Relaxed structures from a DFT study of the Ru vacancy at the coherent twin boundary on (10-11) in Ru (P63/mmc)

They can include metastable forms and reference structures, such as a clean host or a free molecule. Learned potentials proposed many of the starting structures, and made any amorphous part.

A guest at one site (Ru251), relaxed in r2SCAN:
251
Lattice="0 -9.7272 0 9.465 4.8636 0 0 0 37.0777" pbc="T T T"
Ru 2.706 -4.647 0.817
Ru 5.407 -4.647 0.816
Ru 8.114 -4.647 0.817
Ru 1.352 0.217 0.818
Ru 4.056 0.217 0.817
Ru 6.762 0.216 0.816
Ru 9.464 0.217 0.817
Ru 2.705 -7.267 1.155
Ru 1.352 -2.401 1.161
Ru 4.056 -2.404 1.16
Ru 6.761 -2.403 1.16
Ru 9.464 -2.403 1.155
Ru 5.408 2.461 1.16
Ru 8.114 2.46 1.16
Ru 1.352 -5.776 2.858
Ru 4.054 -5.774 2.876
Ru 6.761 -5.771 2.866
Ru 0 -0.906 2.87
Ru 2.704 -0.906 2.87
Ru 5.408 -0.908 2.866
Ru 8.115 -0.91 2.876
Ru 1.352 -8.385 3.219
Ru 0.003 -3.531 3.212
Ru 2.701 -3.531 3.212
Ru 5.408 -3.528 3.212
Ru 8.113 -3.533 3.217
Ru 4.056 1.33 3.217
Ru 6.762 1.336 3.212
Ru 0.008 -6.907 4.936
Ru 2.696 -6.907 4.936
Ru 5.409 -6.914 4.932
Ru 6.761 -2.05 4.932
Ru 1.352 -2.041 4.931
Ru 4.053 -2.035 4.935
Ru 8.116 2.829 4.935
Ru 0.013 -9.509 5.272
Ru 1.352 -4.655 5.253
Ru 4.038 -4.675 5.279
Ru 6.758 -4.659 5.251
Ru 2.692 0.218 5.272
Ru 5.411 0.205 5.251
Ru 8.131 0.188 5.279
Ru 0.005 -3.167 6.949
Ru 2.699 -3.167 6.949
Ru 5.412 -3.177 6.954
Ru 8.124 -3.164 6.953
Ru 4.045 1.7 6.953
Ru 6.757 1.686 6.954
Ru 1.352 -8.027 7.057
Ru 0.01 -5.755 7.346
Ru 2.694 -5.755 7.346
Ru 5.41 -5.753 7.336
Ru 4.064 -0.901 7.329
Ru 6.76 -0.889 7.336
Ru 8.106 3.963 7.329
Ru 1.352 -0.871 7.354
Ru 0.067 -9.178 9.217
Ru 4.017 -6.952 9.217
Ru 1.352 -4.329 9.217
Ru 4.055 -4.328 9.217
Ru 6.757 -4.322 9.217
Ru 2.712 -2.083 9.217
Ru 5.427 -2.074 9.217
Ru 8.152 -2.088 9.217
Ru 2.638 0.549 9.217
Ru 5.412 0.542 9.217
Ru 8.114 0.535 9.217
Ru 6.743 2.79 9.217
Ru 9.457 2.781 9.217
Ru 0.01 -5.755 11.088
Ru 2.694 -5.755 11.088
Ru 5.41 -5.753 11.097
Ru 1.352 -0.871 11.079
Ru 4.064 -0.901 11.105
Ru 6.76 -0.889 11.097
Ru 8.106 3.963 11.105
Ru 1.352 -8.027 11.376
Ru 0.005 -3.167 11.485
Ru 2.699 -3.167 11.485
Ru 5.412 -3.177 11.48
Ru 8.124 -3.164 11.481
Ru 4.045 1.7 11.481
Ru 6.757 1.686 11.48
Ru 0.013 -9.509 13.161
Ru 1.352 -4.655 13.181
Ru 4.038 -4.675 13.154
Ru 6.758 -4.659 13.182
Ru 2.692 0.218 13.161
Ru 5.411 0.205 13.182
Ru 8.131 0.188 13.154
Ru 0.008 -6.907 13.498
Ru 2.696 -6.907 13.498
Ru 5.409 -6.914 13.501
Ru 6.761 -2.05 13.501
Ru 1.352 -2.041 13.503
Ru 4.053 -2.035 13.498
Ru 8.116 2.829 13.498
Ru 1.352 -8.385 15.214
Ru 0.003 -3.531 15.221
Ru 2.701 -3.531 15.221
Ru 5.408 -3.528 15.222
Ru 8.113 -3.533 15.217
Ru 4.056 1.33 15.217
Ru 6.762 1.336 15.222
Ru 1.352 -5.776 15.576
Ru 4.054 -5.774 15.557
Ru 6.761 -5.771 15.567
Ru 0 -0.906 15.564
Ru 2.704 -0.906 15.564
Ru 5.408 -0.908 15.567
Ru 8.115 -0.91 15.557
Ru 2.705 -7.267 17.278
Ru 1.352 -2.401 17.273
Ru 4.056 -2.404 17.273
Ru 6.761 -2.403 17.274
Ru 9.464 -2.403 17.278
Ru 5.408 2.461 17.274
Ru 8.114 2.46 17.273
Ru 2.706 -4.647 17.617
Ru 5.407 -4.647 17.617
Ru 8.114 -4.647 17.616
Ru 1.352 0.217 17.616
Ru 4.056 0.217 17.616
Ru 6.762 0.216 17.617
Ru 9.464 0.217 17.617
Ru 1.352 -6.138 19.332
Ru 4.057 -6.138 19.331
Ru 6.76 -6.137 19.333
Ru 0.001 -1.273 19.333
Ru 2.704 -1.273 19.333
Ru 5.409 -1.274 19.333
Ru 8.113 -1.274 19.331
Ru -0.001 -8.383 19.675
Ru 1.352 -3.519 19.671
Ru 4.056 -3.518 19.672
Ru 6.76 -3.518 19.674
Ru 2.705 1.344 19.675
Ru 5.409 1.346 19.674
Ru 8.113 1.345 19.672
Ru 0 -5.012 21.384
Ru 2.704 -5.012 21.384
Ru 5.408 -5.013 21.383
Ru 8.112 -5.013 21.382
Ru 1.352 -0.15 21.383
Ru 4.057 -0.15 21.382
Ru 6.761 -0.15 21.383
Ru 1.352 -7.255 21.73
Ru 4.056 -7.256 21.729
Ru 0 -2.391 21.73
Ru 2.704 -2.391 21.73
Ru 5.409 -2.392 21.73
Ru 8.113 -2.392 21.729
Ru 6.761 2.472 21.73
Ru 0 -8.741 23.454
Ru 1.352 -3.878 23.452
Ru 4.056 -3.878 23.453
Ru 6.761 -3.878 23.453
Ru 2.704 0.986 23.454
Ru 5.408 0.986 23.453
Ru 8.113 0.986 23.453
Ru 0 -6.124 23.774
Ru 2.704 -6.124 23.774
Ru 5.409 -6.124 23.774
Ru 1.352 -1.261 23.773
Ru 4.056 -1.26 23.773
Ru 6.761 -1.261 23.774
Ru 8.113 3.603 23.773
Ru 1.352 -7.614 25.475
Ru 4.057 -7.614 25.475
Ru 0 -2.75 25.476
Ru 2.704 -2.75 25.476
Ru 5.408 -2.751 25.475
Ru 8.113 -2.751 25.475
Ru 6.761 2.113 25.475
Ru 1.352 -5.036 25.866
Ru 4.056 -5.035 25.867
Ru 6.761 -5.036 25.866
Ru 0 -0.172 25.867
Ru 2.704 -0.172 25.867
Ru 5.409 -0.172 25.866
Ru 8.113 -0.172 25.867
Ru 1.352 -8.706 27.756
Ru 0 -6.465 27.756
Ru 2.704 -6.465 27.756
Ru 5.408 -6.465 27.756
Ru 0 -3.842 27.756
Ru 2.704 -3.842 27.756
Ru 5.409 -3.841 27.756
Ru 8.113 -3.841 27.756
Ru 1.352 -1.602 27.756
Ru 4.056 -1.601 27.756
Ru 6.761 -1.601 27.756
Ru 4.056 1.022 27.756
Ru 6.76 1.022 27.756
Ru 8.113 3.262 27.756
Ru 1.352 -5.036 29.645
Ru 4.056 -5.035 29.644
Ru 6.761 -5.036 29.645
Ru 0 -0.172 29.644
Ru 2.704 -0.172 29.644
Ru 5.409 -0.172 29.645
Ru 8.113 -0.172 29.644
Ru 1.352 -7.614 30.036
Ru 4.057 -7.614 30.036
Ru 0 -2.75 30.035
Ru 2.704 -2.75 30.035
Ru 5.408 -2.751 30.036
Ru 8.113 -2.751 30.036
Ru 6.761 2.113 30.036
Ru 0 -6.124 31.737
Ru 2.704 -6.124 31.737
Ru 5.409 -6.124 31.737
Ru 1.352 -1.261 31.738
Ru 4.056 -1.26 31.738
Ru 6.761 -1.261 31.737
Ru 8.113 3.603 31.738
Ru 0 -8.741 32.057
Ru 1.352 -3.878 32.059
Ru 4.056 -3.878 32.058
Ru 6.761 -3.878 32.058
Ru 2.704 0.986 32.057
Ru 5.408 0.986 32.058
Ru 8.113 0.986 32.058
Ru 1.352 -7.255 33.782
Ru 4.056 -7.256 33.782
Ru 0 -2.391 33.781
Ru 2.704 -2.391 33.781
Ru 5.409 -2.392 33.781
Ru 8.113 -2.392 33.782
Ru 6.761 2.472 33.781
Ru 0 -5.012 34.128
Ru 2.704 -5.012 34.128
Ru 5.408 -5.013 34.128
Ru 8.112 -5.013 34.129
Ru 1.352 -0.15 34.128
Ru 4.057 -0.15 34.129
Ru 6.761 -0.15 34.128
Ru -0.001 -8.383 35.836
Ru 1.352 -3.519 35.84
Ru 4.056 -3.518 35.839
Ru 6.76 -3.518 35.837
Ru 2.705 1.344 35.836
Ru 5.409 1.346 35.837
Ru 8.113 1.345 35.839
Ru 1.352 -6.138 36.179
Ru 4.057 -6.138 36.18
Ru 6.76 -6.137 36.179
Ru 0.001 -1.273 36.178
Ru 2.704 -1.273 36.178
Ru 5.409 -1.274 36.179
Ru 8.113 -1.274 36.18

A guest at one site (Ru251), relaxed in r2SCAN:
251
Lattice="0 -9.7272 0 9.465 4.8636 0 0 0 37.0777" pbc="T T T"
Ru 0 -4.648 0.807
Ru 2.704 -4.647 0.808
Ru 5.408 -4.648 0.807
Ru 8.112 -4.648 0.805
Ru 1.352 0.216 0.804
Ru 4.057 0.216 0.804
Ru 6.762 0.216 0.805
Ru 0 -7.266 1.147
Ru 2.704 -7.265 1.148
Ru 1.352 -2.405 1.147
Ru 4.056 -2.405 1.147
Ru 6.761 -2.403 1.147
Ru 5.409 2.461 1.147
Ru 8.113 2.46 1.147
Ru 1.35 -5.775 2.851
Ru 4.059 -5.775 2.851
Ru 6.761 -5.773 2.854
Ru 0 -0.91 2.854
Ru 2.704 -0.901 2.857
Ru 5.408 -0.91 2.854
Ru 8.113 -0.909 2.854
Ru 1.35 -8.397 3.197
Ru -0.001 -3.531 3.2
Ru 2.704 -3.52 3.209
Ru 5.409 -3.531 3.2
Ru 8.116 -3.529 3.203
Ru 4.058 1.33 3.197
Ru 6.758 1.334 3.203
Ru 0.009 -6.912 4.936
Ru 2.704 -6.902 4.915
Ru 5.399 -6.912 4.936
Ru 1.348 -2.043 4.921
Ru 4.06 -2.043 4.921
Ru 6.761 -2.044 4.919
Ru 8.113 2.82 4.919
Ru 1.354 -4.66 5.24
Ru 4.054 -4.66 5.24
Ru 6.756 -4.661 5.245
Ru 9.457 -4.661 5.238
Ru 2.704 0.205 5.248
Ru 5.417 0.202 5.238
Ru 8.118 0.202 5.245
Ru 1.35 -8.036 6.937
Ru 0.004 -3.166 6.941
Ru 2.704 -3.169 6.949
Ru 5.404 -3.166 6.941
Ru 8.114 -3.168 6.946
Ru 4.058 1.691 6.937
Ru 6.76 1.696 6.946
Ru 2.704 -5.753 7.322
Ru 5.41 -5.741 7.347
Ru 1.367 -0.905 7.315
Ru 4.042 -0.905 7.315
Ru 6.757 -0.878 7.327
Ru 9.463 -0.878 7.347
Ru 8.116 3.985 7.327
Ru 0.015 -9.172 9.217
Ru 1.403 -6.975 9.217
Ru 4.006 -6.975 9.217
Ru 1.37 -4.31 9.217
Ru 4.039 -4.31 9.217
Ru 6.798 -4.314 9.217
Ru 0.003 -2.07 9.217
Ru 5.405 -2.07 9.217
Ru 8.111 -2.068 9.217
Ru 2.704 -2.008 9.217
Ru 8.076 0.549 9.217
Ru 5.393 0.556 9.217
Ru 6.762 2.796 9.217
Ru 2.704 -5.753 11.112
Ru 5.41 -5.741 11.086
Ru 1.367 -0.905 11.118
Ru 4.042 -0.905 11.118
Ru 6.757 -0.878 11.107
Ru 9.463 -0.878 11.086
Ru 8.116 3.985 11.107
Ru 1.35 -8.036 11.497
Ru 0.004 -3.166 11.492
Ru 2.704 -3.169 11.485
Ru 5.404 -3.166 11.492
Ru 8.114 -3.168 11.487
Ru 4.058 1.691 11.497
Ru 6.76 1.696 11.487
Ru 1.354 -4.66 13.193
Ru 4.054 -4.66 13.193
Ru 6.756 -4.661 13.188
Ru 9.457 -4.661 13.196
Ru 2.704 0.205 13.185
Ru 5.417 0.202 13.196
Ru 8.118 0.202 13.188
Ru 0.009 -6.912 13.498
Ru 2.704 -6.902 13.519
Ru 5.399 -6.912 13.498
Ru 1.348 -2.043 13.513
Ru 4.06 -2.043 13.513
Ru 6.761 -2.044 13.514
Ru 8.113 2.82 13.514
Ru 1.35 -8.397 15.236
Ru -0.001 -3.531 15.233
Ru 2.704 -3.52 15.225
Ru 5.409 -3.531 15.233
Ru 8.116 -3.529 15.23
Ru 4.058 1.33 15.236
Ru 6.758 1.334 15.23
Ru 1.35 -5.775 15.582
Ru 4.059 -5.775 15.582
Ru 6.761 -5.773 15.579
Ru 0 -0.91 15.579
Ru 2.704 -0.901 15.577
Ru 5.408 -0.91 15.579
Ru 8.113 -0.909 15.579
Ru 0 -7.266 17.286
Ru 2.704 -7.265 17.285
Ru 1.352 -2.405 17.287
Ru 4.056 -2.405 17.287
Ru 6.761 -2.403 17.287
Ru 5.409 2.461 17.286
Ru 8.113 2.46 17.287
Ru 0 -4.648 17.627
Ru 2.704 -4.647 17.625
Ru 5.408 -4.648 17.627
Ru 8.112 -4.648 17.628
Ru 1.352 0.216 17.629
Ru 4.057 0.216 17.629
Ru 6.762 0.216 17.628
Ru 1.352 -6.138 19.342
Ru 4.056 -6.138 19.342
Ru 6.76 -6.138 19.342
Ru 0 -1.275 19.342
Ru 2.704 -1.274 19.341
Ru 5.409 -1.275 19.342
Ru 8.113 -1.274 19.342
Ru 0 -8.383 19.682
Ru 1.352 -3.52 19.683
Ru 4.056 -3.52 19.683
Ru 6.761 -3.519 19.683
Ru 2.704 1.344 19.682
Ru 5.409 1.344 19.682
Ru 8.112 1.344 19.683
Ru 0 -5.014 21.39
Ru 2.704 -5.013 21.39
Ru 5.409 -5.014 21.39
Ru 8.113 -5.014 21.39
Ru 1.352 -0.151 21.39
Ru 4.057 -0.151 21.39
Ru 6.76 -0.15 21.39
Ru 1.353 -7.256 21.737
Ru 4.056 -7.256 21.737
Ru 0 -2.392 21.736
Ru 2.704 -2.392 21.736
Ru 5.409 -2.392 21.736
Ru 8.113 -2.393 21.737
Ru 6.761 2.471 21.737
Ru 0 -8.742 23.458
Ru 1.352 -3.879 23.458
Ru 4.056 -3.879 23.458
Ru 6.761 -3.879 23.458
Ru 2.704 0.985 23.459
Ru 5.409 0.985 23.458
Ru 8.113 0.985 23.458
Ru 0 -6.125 23.778
Ru 2.704 -6.126 23.778
Ru 5.409 -6.125 23.778
Ru 1.352 -1.261 23.779
Ru 4.056 -1.261 23.779
Ru 6.761 -1.261 23.779
Ru 8.113 3.602 23.779
Ru 1.352 -7.615 25.478
Ru 4.056 -7.615 25.478
Ru 0 -2.751 25.478
Ru 2.704 -2.751 25.479
Ru 5.408 -2.751 25.478
Ru 8.113 -2.751 25.478
Ru 6.761 2.112 25.478
Ru 1.352 -5.036 25.869
Ru 4.057 -5.036 25.869
Ru 6.761 -5.037 25.869
Ru 0 -0.173 25.868
Ru 2.704 -0.173 25.869
Ru 5.409 -0.173 25.868
Ru 8.113 -0.173 25.869
Ru 1.352 -8.706 27.756
Ru 0 -6.466 27.756
Ru 2.704 -6.466 27.756
Ru 5.409 -6.466 27.756
Ru 0 -3.843 27.756
Ru 2.704 -3.843 27.756
Ru 5.409 -3.843 27.756
Ru 8.113 -3.843 27.756
Ru 1.353 -1.603 27.756
Ru 4.056 -1.603 27.756
Ru 6.761 -1.603 27.756
Ru 4.057 1.021 27.756
Ru 6.76 1.021 27.756
Ru 8.112 3.261 27.756
Ru 1.352 -5.036 29.642
Ru 4.057 -5.036 29.642
Ru 6.761 -5.037 29.642
Ru 0 -0.173 29.643
Ru 2.704 -0.173 29.642
Ru 5.409 -0.173 29.643
Ru 8.113 -0.173 29.642
Ru 1.352 -7.615 30.033
Ru 4.056 -7.615 30.033
Ru 0 -2.751 30.033
Ru 2.704 -2.751 30.033
Ru 5.408 -2.751 30.033
Ru 8.113 -2.751 30.033
Ru 6.761 2.112 30.033
Ru 0 -6.125 31.733
Ru 2.704 -6.126 31.733
Ru 5.409 -6.125 31.733
Ru 1.352 -1.261 31.732
Ru 4.056 -1.261 31.732
Ru 6.761 -1.261 31.732
Ru 8.113 3.602 31.732
Ru 0 -8.742 32.053
Ru 1.352 -3.879 32.054
Ru 4.056 -3.879 32.054
Ru 6.761 -3.879 32.053
Ru 2.704 0.985 32.052
Ru 5.409 0.985 32.053
Ru 8.113 0.985 32.053
Ru 1.353 -7.256 33.774
Ru 4.056 -7.256 33.774
Ru 0 -2.392 33.775
Ru 2.704 -2.392 33.775
Ru 5.409 -2.392 33.775
Ru 8.113 -2.393 33.774
Ru 6.761 2.471 33.774
Ru 0 -5.014 34.121
Ru 2.704 -5.013 34.121
Ru 5.409 -5.014 34.121
Ru 8.113 -5.014 34.121
Ru 1.352 -0.151 34.121
Ru 4.057 -0.151 34.121
Ru 6.76 -0.15 34.121
Ru 0 -8.383 35.829
Ru 1.352 -3.52 35.828
Ru 4.056 -3.52 35.828
Ru 6.761 -3.519 35.828
Ru 2.704 1.344 35.829
Ru 5.409 1.344 35.829
Ru 8.112 1.344 35.828
Ru 1.352 -6.138 36.169
Ru 4.056 -6.138 36.169
Ru 6.76 -6.138 36.169
Ru 0 -1.275 36.169
Ru 2.704 -1.274 36.17
Ru 5.409 -1.275 36.169
Ru 8.113 -1.274 36.169

A guest at one site (Ru251), relaxed in r2SCAN:
251
Lattice="0 -9.7272 0 9.465 4.8636 0 0 0 37.0777" pbc="T T T"
Ru 0.001 -4.655 0.818
Ru 2.704 -4.656 0.807
Ru 5.408 -4.655 0.818
Ru 8.113 -4.654 0.814
Ru 1.352 0.21 0.812
Ru 4.056 0.21 0.812
Ru 6.76 0.21 0.814
Ru 2.704 -7.267 1.157
Ru 1.353 -2.414 1.153
Ru 4.055 -2.414 1.153
Ru 6.758 -2.409 1.154
Ru 9.464 -2.411 1.155
Ru 5.41 2.453 1.155
Ru 8.115 2.455 1.154
Ru 1.356 -5.781 2.857
Ru 4.053 -5.781 2.857
Ru 6.763 -5.779 2.859
Ru 0.003 -0.912 2.872
Ru 2.704 -0.912 2.855
Ru 5.406 -0.912 2.872
Ru 8.111 -0.915 2.859
Ru 1.354 -8.399 3.211
Ru 0.014 -3.55 3.225
Ru 2.704 -3.528 3.209
Ru 5.395 -3.55 3.225
Ru 8.113 -3.532 3.207
Ru 4.055 1.329 3.211
Ru 6.761 1.331 3.207
Ru 0.007 -6.905 4.937
Ru 5.401 -6.905 4.937
Ru 1.358 -2.053 4.927
Ru 4.051 -2.053 4.927
Ru 6.763 -2.049 4.925
Ru 8.111 2.814 4.925
Ru 2.704 -6.928 4.954
Ru 6.767 -4.663 5.242
Ru 2.704 0.195 5.244
Ru 8.107 0.2 5.242
Ru 0.002 -9.531 5.256
Ru 1.367 -4.678 5.262
Ru 4.042 -4.678 5.262
Ru 5.407 0.196 5.256
Ru 1.379 -8.035 6.927
Ru 0.003 -3.185 6.94
Ru 5.406 -3.185 6.94
Ru 8.113 -3.173 6.949
Ru 4.029 1.692 6.927
Ru 6.761 1.691 6.949
Ru 2.704 -3.209 6.996
Ru 0.016 -5.746 7.337
Ru 5.393 -5.746 7.337
Ru 1.36 -0.897 7.327
Ru 4.049 -0.897 7.327
Ru 6.788 -0.883 7.326
Ru 8.086 3.981 7.326
Ru 0.006 -9.17 9.209
Ru 1.416 -6.901 9.153
Ru 3.993 -6.901 9.153
Ru 6.756 -4.321 9.223
Ru 2.704 -2.074 9.222
Ru 5.423 -2.062 9.212
Ru 8.112 -2.078 9.215
Ru 8.118 0.543 9.223
Ru 2.704 0.555 9.221
Ru 5.403 0.557 9.209
Ru 6.761 2.786 9.215
Ru 9.451 2.802 9.212
Ru 1.36 -4.283 9.254
Ru 4.049 -4.283 9.254
Ru 0.003 -5.758 11.09
Ru 5.406 -5.758 11.09
Ru 2.704 -5.722 11.087
Ru 1.343 -0.879 11.096
Ru 4.065 -0.879 11.096
Ru 6.754 -0.879 11.102
Ru 8.12 3.985 11.102
Ru 1.353 -8.019 11.449
Ru 4.056 1.709 11.449
Ru 0.007 -3.178 11.472
Ru 2.704 -3.157 11.499
Ru 5.401 -3.178 11.472
Ru 8.112 -3.161 11.486
Ru 6.762 1.702 11.486
Ru 0.003 -9.518 13.181
Ru 1.351 -4.658 13.189
Ru 4.057 -4.658 13.189
Ru 6.756 -4.654 13.181
Ru 2.704 0.225 13.168
Ru 5.405 0.209 13.181
Ru 8.118 0.209 13.181
Ru 0.001 -6.904 13.5
Ru 2.704 -6.898 13.499
Ru 5.407 -6.904 13.5
Ru 1.351 -2.036 13.511
Ru 4.057 -2.036 13.511
Ru 6.759 -2.036 13.508
Ru 8.114 2.828 13.508
Ru 1.352 -8.386 15.223
Ru 0.001 -3.525 15.227
Ru 2.704 -3.524 15.226
Ru 5.407 -3.525 15.227
Ru 8.112 -3.525 15.225
Ru 4.057 1.341 15.223
Ru 6.762 1.339 15.225
Ru 1.353 -5.768 15.574
Ru 4.055 -5.768 15.574
Ru 6.76 -5.767 15.572
Ru 0.001 -0.902 15.571
Ru 2.704 -0.902 15.568
Ru 5.408 -0.902 15.571
Ru 8.114 -0.904 15.572
Ru 0 -7.263 17.281
Ru 2.704 -7.262 17.281
Ru 1.352 -2.398 17.28
Ru 4.056 -2.398 17.28
Ru 6.761 -2.398 17.281
Ru 5.408 2.464 17.281
Ru 8.113 2.466 17.281
Ru 0 -4.643 17.622
Ru 2.704 -4.644 17.622
Ru 5.409 -4.643 17.622
Ru 8.112 -4.643 17.622
Ru 1.353 0.221 17.622
Ru 4.056 0.221 17.622
Ru 6.761 0.22 17.622
Ru 1.352 -6.135 19.337
Ru 4.057 -6.135 19.337
Ru 6.761 -6.134 19.337
Ru 0 -1.271 19.337
Ru 2.704 -1.27 19.337
Ru 5.409 -1.271 19.337
Ru 8.113 -1.271 19.337
Ru 0 -8.379 19.678
Ru 1.353 -3.515 19.678
Ru 4.056 -3.515 19.678
Ru 6.761 -3.516 19.678
Ru 2.704 1.348 19.678
Ru 5.409 1.348 19.678
Ru 8.113 1.348 19.678
Ru 0 -5.011 21.387
Ru 2.704 -5.011 21.387
Ru 5.408 -5.011 21.387
Ru 8.113 -5.011 21.387
Ru 1.352 -0.148 21.387
Ru 4.056 -0.148 21.387
Ru 6.761 -0.148 21.387
Ru 1.352 -7.254 21.734
Ru 4.056 -7.254 21.734
Ru 0 -2.39 21.733
Ru 2.704 -2.39 21.733
Ru 5.409 -2.39 21.733
Ru 8.113 -2.39 21.734
Ru 6.76 2.474 21.734
Ru 0 -8.74 23.456
Ru 1.352 -3.876 23.456
Ru 4.056 -3.876 23.456
Ru 6.761 -3.877 23.456
Ru 2.704 0.987 23.457
Ru 5.409 0.987 23.456
Ru 8.113 0.987 23.456
Ru 0 -6.123 23.777
Ru 2.704 -6.124 23.777
Ru 5.408 -6.123 23.777
Ru 1.352 -1.259 23.777
Ru 4.057 -1.259 23.777
Ru 6.761 -1.26 23.777
Ru 8.113 3.604 23.777
Ru 1.352 -7.614 25.477
Ru 4.056 -7.614 25.477
Ru 0 -2.751 25.477
Ru 2.704 -2.751 25.477
Ru 5.409 -2.751 25.477
Ru 8.113 -2.751 25.478
Ru 6.761 2.113 25.478
Ru 1.352 -5.036 25.868
Ru 4.057 -5.036 25.868
Ru 6.761 -5.036 25.868
Ru 0 -0.173 25.869
Ru 2.704 -0.173 25.869
Ru 5.408 -0.173 25.869
Ru 8.113 -0.172 25.868
Ru 1.352 -8.707 27.756
Ru 0 -6.466 27.756
Ru 2.704 -6.467 27.756
Ru 5.408 -6.466 27.756
Ru 0 -3.843 27.757
Ru 2.704 -3.843 27.757
Ru 5.409 -3.843 27.757
Ru 8.113 -3.843 27.757
Ru 1.352 -1.603 27.756
Ru 4.057 -1.603 27.756
Ru 6.761 -1.603 27.756
Ru 4.057 1.021 27.756
Ru 6.761 1.021 27.757
Ru 8.113 3.261 27.756
Ru 1.352 -5.038 29.644
Ru 4.056 -5.038 29.644
Ru 6.76 -5.038 29.645
Ru 0 -0.175 29.645
Ru 2.704 -0.175 29.645
Ru 5.409 -0.175 29.645
Ru 8.113 -0.175 29.645
Ru 1.352 -7.617 30.035
Ru 4.056 -7.617 30.035
Ru 0 -2.753 30.036
Ru 2.704 -2.755 30.037
Ru 5.409 -2.753 30.036
Ru 8.113 -2.754 30.036
Ru 6.761 2.11 30.036
Ru 0 -6.128 31.737
Ru 2.704 -6.128 31.737
Ru 5.409 -6.128 31.737
Ru 1.352 -1.264 31.736
Ru 4.057 -1.264 31.736
Ru 6.761 -1.264 31.736
Ru 8.113 3.599 31.736
Ru 0 -8.745 32.057
Ru 1.353 -3.881 32.057
Ru 4.056 -3.881 32.057
Ru 6.761 -3.882 32.057
Ru 2.704 0.982 32.057
Ru 5.409 0.983 32.057
Ru 8.113 0.982 32.057
Ru 1.352 -7.261 33.778
Ru 4.057 -7.261 33.778
Ru 0 -2.396 33.781
Ru 2.704 -2.397 33.781
Ru 5.408 -2.396 33.781
Ru 8.113 -2.396 33.779
Ru 6.761 2.467 33.779
Ru -0.001 -5.018 34.127
Ru 2.704 -5.018 34.126
Ru 5.409 -5.018 34.127
Ru 8.113 -5.018 34.126
Ru 1.352 -0.155 34.126
Ru 4.056 -0.155 34.126
Ru 6.761 -0.155 34.126
Ru 0 -8.387 35.835
Ru 1.351 -3.525 35.834
Ru 4.058 -3.525 35.834
Ru 6.761 -3.524 35.834
Ru 2.704 1.338 35.835
Ru 5.408 1.34 35.835
Ru 8.113 1.339 35.834
Ru 1.352 -6.144 36.174
Ru 4.057 -6.144 36.174
Ru 6.762 -6.144 36.176
Ru 0 -1.28 36.178
Ru 2.704 -1.28 36.177
Ru 5.408 -1.28 36.178
Ru 8.112 -1.28 36.176
